Relaxed surfaces of La4O4Se3 (Amm2)

Miller indices refer to the conventional cell with roughly a = 8.6 Å, b = 4.1 Å, c = 13.2 Å. A slab's termination, or an adsorbate's site, needn't be the most stable one. Unless it was free, the lattice is the bulk crystal's, which may come from another functional.

A (101) slab (12 La, 12 O and 9 Se atoms), relaxed in r2SCAN with the first 11 atoms held:
33
Lattice="4.1077 0 0 0 15.7716 0 0 0 25.7204" pbc="T T F"
Se 2.054 9.013 11.417
O 2.054 5.418 11.58
O 0 13.247 11.668
La 0 6.509 12.214
La 2.054 14.272 12.403
Se 0 0.967 12.795
La 0 11.12 12.781
La 2.054 3.427 12.906
O 2.054 12.081 13.402
O 0 4.511 13.607
Se 2.054 7.877 14.303
Se 0 3.416 8.009
O 2.054 7.719 8.198
O 0 15.549 8.173
La 2.054 0.785 8.654
La 0 8.731 8.789
Se 2.054 11.254 8.753
La 2.054 5.628 9.181
La 0 13.507 9.3
O 0 6.581 9.856
O 2.054 14.647 10.049
Se 0 2.535 10.363
Se 0 14.861 15.103
O 0 11.037 15.18
O 2.054 3.204 15.312
La 2.054 12.118 15.843
La 0 4.222 15.921
La 2.054 1.127 16.437
La 0 9.126 16.505
Se 2.054 6.627 16.637
O 0 2.097 16.953
O 2.054 10.132 17.005
Se 0 14.02 17.421

A (100) slab (16 La, 16 O and 12 Se atoms), relaxed in r2SCAN with the first 26 atoms held:
44
Lattice="4.1077 0 0 0 13.2406 0 0 0 32.7783" pbc="T T F"
La 0 0.235 12.105
O 2.054 1.525 12.105
La 2.054 6.855 12.105
O 0 8.146 12.105
Se 0 4.73 13.349
Se 2.054 11.35 13.349
O 0 1.186 14.299
O 2.054 7.806 14.299
La 2.054 2.446 14.36
La 0 9.066 14.36
La 0 0.005 16.389
O 2.054 1.149 16.389
Se 0 4.115 16.389
La 2.054 6.625 16.389
O 0 7.77 16.389
Se 2.054 10.736 16.389
La 2.054 2.446 18.418
La 0 9.066 18.418
O 0 1.186 18.479
O 2.054 7.806 18.479
Se 0 4.73 19.43
Se 2.054 11.35 19.43
La 0 0.235 20.674
O 2.054 1.525 20.674
La 2.054 6.855 20.674
O 0 8.146 20.674
Se 0 4.224 7.929
O 0 7.734 8.044
La 2.054 6.561 8.116
La 2.054 2.398 9.877
O 2.054 7.925 10.004
La 0 9.081 9.953
O 0 1.356 10.06
Se 0 4.78 10.69
Se 2.054 11.421 10.789
Se 0 4.801 21.989
Se 2.054 11.4 22.088
O 2.054 7.976 22.718
O 0 1.305 22.774
La 2.054 2.46 22.826
La 0 9.018 22.901
O 2.054 1.114 24.734
La 0 13.182 24.662
Se 2.054 10.844 24.849

A (101) slab (24 La, 24 O and 18 Se atoms), relaxed in r2SCAN with the first 24 atoms held:
66
Lattice="8.2153 0 0 0 15.7716 0 0 0 26.431" pbc="T T F"
Se 2.054 7.877 11.417
Se 6.162 7.877 11.417
Se 0 14.571 12.128
Se 4.108 14.571 12.128
O 0 10.976 12.291
O 4.108 10.976 12.291
O 2.054 3.033 12.378
O 6.162 3.033 12.378
La 2.054 12.067 12.924
La 6.162 12.067 12.924
La 0 4.058 13.114
La 4.108 4.058 13.114
La 2.054 0.906 13.491
La 6.162 0.906 13.491
Se 2.054 6.525 13.506
Se 6.162 6.525 13.506
La 0 8.985 13.616
La 4.108 8.985 13.616
O 0 1.867 14.113
O 4.108 1.867 14.113
O 2.054 10.068 14.317
O 6.162 10.068 14.317
Se 0 13.434 15.014
Se 4.108 13.434 15.014
Se 0.001 2.197 7.931
Se 6.168 8.965 8.833
O 2.074 5.439 8.934
O 6.141 5.43 8.931
Se 2.045 8.949 8.9
O 4.109 13.22 8.881
O 8.214 13.26 8.884
La 8.209 6.419 9.353
La 4.114 6.463 9.394
La 2.071 14.197 9.473
La 6.143 14.203 9.471
Se 4.107 0.945 9.699
La 4.114 11.11 9.883
La 8.208 11.137 9.877
Se 0.002 0.918 9.971
La 2.048 3.39 9.991
La 6.166 3.382 9.993
O 2.056 12.129 10.568
O 6.159 12.134 10.572
O 0 4.491 10.816
O 4.108 4.475 10.796
Se 2.052 4.522 15.821
O 2.057 0.79 15.883
O 6.158 0.765 15.893
O 4.113 8.774 15.999
O 8.21 8.789 16.012
Se 6.165 4.263 16.325
La 0 1.846 16.515
La 4.109 1.866 16.509
La 2.07 9.779 16.631
La 6.145 9.794 16.631
La 4.12 6.667 16.984
La 8.203 6.681 16.975
La 2.074 14.648 17.232
La 6.141 14.628 17.22
Se 0.006 12.192 17.26
Se 4.103 12.11 17.544
O 2.057 7.596 17.555
O 6.158 7.611 17.584
O 4.113 15.68 17.739
O 8.211 15.652 17.726
Se 2.054 3.778 18.135

A (001) slab (16 La, 16 O and 12 Se atoms), relaxed in r2SCAN with the first 14 atoms held:
44
Lattice="8.2153 0 0 0 8.5691 0 0 0 28.8806" pbc="T T F"
La 0 2.029 12.157
La 4.108 2.029 12.157
La 0 6.54 12.157
La 4.108 6.54 12.157
Se 2.054 0 13.826
Se 6.162 0 13.826
Se 2.054 3.041 14.44
Se 6.162 3.041 14.44
Se 2.054 5.529 14.44
Se 6.162 5.529 14.44
La 0 0 16.336
La 4.108 0 16.336
La 0 4.285 16.566
La 4.108 4.285 16.566
Se 0 2.264 8.387
Se 4.108 6.305 8.387
La 2.054 0 9.744
La 6.162 0 9.744
La 2.054 4.285 9.923
La 6.162 4.285 9.923
O 4.108 0.041 10.885
O 2.123 2.11 10.946
O 6.092 2.11 10.946
O 1.984 6.46 10.946
O 6.231 6.46 10.946
O 0 8.529 10.885
O 0 4.309 11.209
O 4.108 4.26 11.209
O 2.054 0 17.432
O 6.162 0 17.432
O 0 2.096 17.493
O 4.108 6.473 17.493
O 4.108 2.103 17.619
O 0 6.466 17.619
O 2.054 4.285 17.913
O 6.162 4.285 17.913
La 1.999 1.988 18.769
La 6.217 1.988 18.769
La 2.109 6.581 18.769
La 6.106 6.581 18.769
Se 4.108 0.01 20.284
Se 0 8.559 20.284
Se 0 2.195 21.153
Se 4.108 6.374 21.153

A (013) slab (16 La, 16 O and 12 Se atoms), relaxed in r2SCAN with the first 22 atoms held:
44
Lattice="8.5691 0 0 0 9.0439 0 0 0 26.189" pbc="T T F"
O 0 6.155 10.827
O 4.285 5.88 11.083
Se 0 2.585 11.344
La 0 8.392 11.551
La 2.029 5.206 11.71
La 6.54 5.206 11.71
La 4.285 8.223 11.708
Se 3.041 2.135 11.763
Se 5.529 2.135 11.763
O 2.09 7.527 12.355
O 6.479 7.527 12.355
O 0 8.953 13.834
O 4.285 8.678 14.09
Se 0 5.383 14.351
La 0 2.146 14.558
La 4.285 1.978 14.714
La 2.029 8.004 14.717
La 6.54 8.004 14.717
Se 3.041 4.933 14.77
Se 5.529 4.933 14.77
O 2.09 1.282 15.362
O 6.479 1.282 15.362
O 0 3.401 7.932
O 4.285 3.141 8.244
Se 0 8.991 8.482
La 0 5.605 8.602
La 2.004 2.402 8.723
La 6.566 2.402 8.723
Se 3.052 8.316 8.729
Se 5.518 8.316 8.729
La 4.285 5.399 8.775
O 2.08 4.74 9.362
O 6.49 4.74 9.362
O 0 2.687 16.86
O 4.285 2.417 17.098
Se 0 8.267 17.306
La 2.046 1.726 17.63
La 6.523 1.726 17.63
La 0 4.91 17.556
La 4.285 4.781 17.663
Se 3.06 7.721 17.851
Se 5.509 7.721 17.851
O 2.067 4.026 18.225
O 6.502 4.026 18.225
